Relaxed crystal structures

LiPbF3 (P63mc), relaxed in r2SCAN+rVV10:
{"group": "P6_3mc", "cell": {"a": 5.479, "c": 9.192}, "sites": [["Pb", "2a", 0, 0, 0.954], ["Pb", "2b", "1/3", "2/3", 0.2152], ["Li", "2b", "1/3", "2/3", 0.6162], ["Li", "2b", "1/3", "2/3", 0.8831], ["F", "6c", 0.4956, 0.5044, 0.0117], ["F", "6c", 0.1679, 0.8321, 0.7599]]}

Pb2MgF6 (P3m1), relaxed in r2SCAN+rVV10:
{"group": "P3m1", "cell": {"a": 5.633, "c": 4.369}, "sites": [["Mg", "1a", 0, 0, 0], ["Pb", "1b", "1/3", "2/3", 0.6461], ["Pb", "1c", "2/3", "1/3", 0.1799], ["F", "3d", 0.1712, 0.8288, 0.24], ["F", "3d", 0.8281, 0.1719, 0.7673]]}
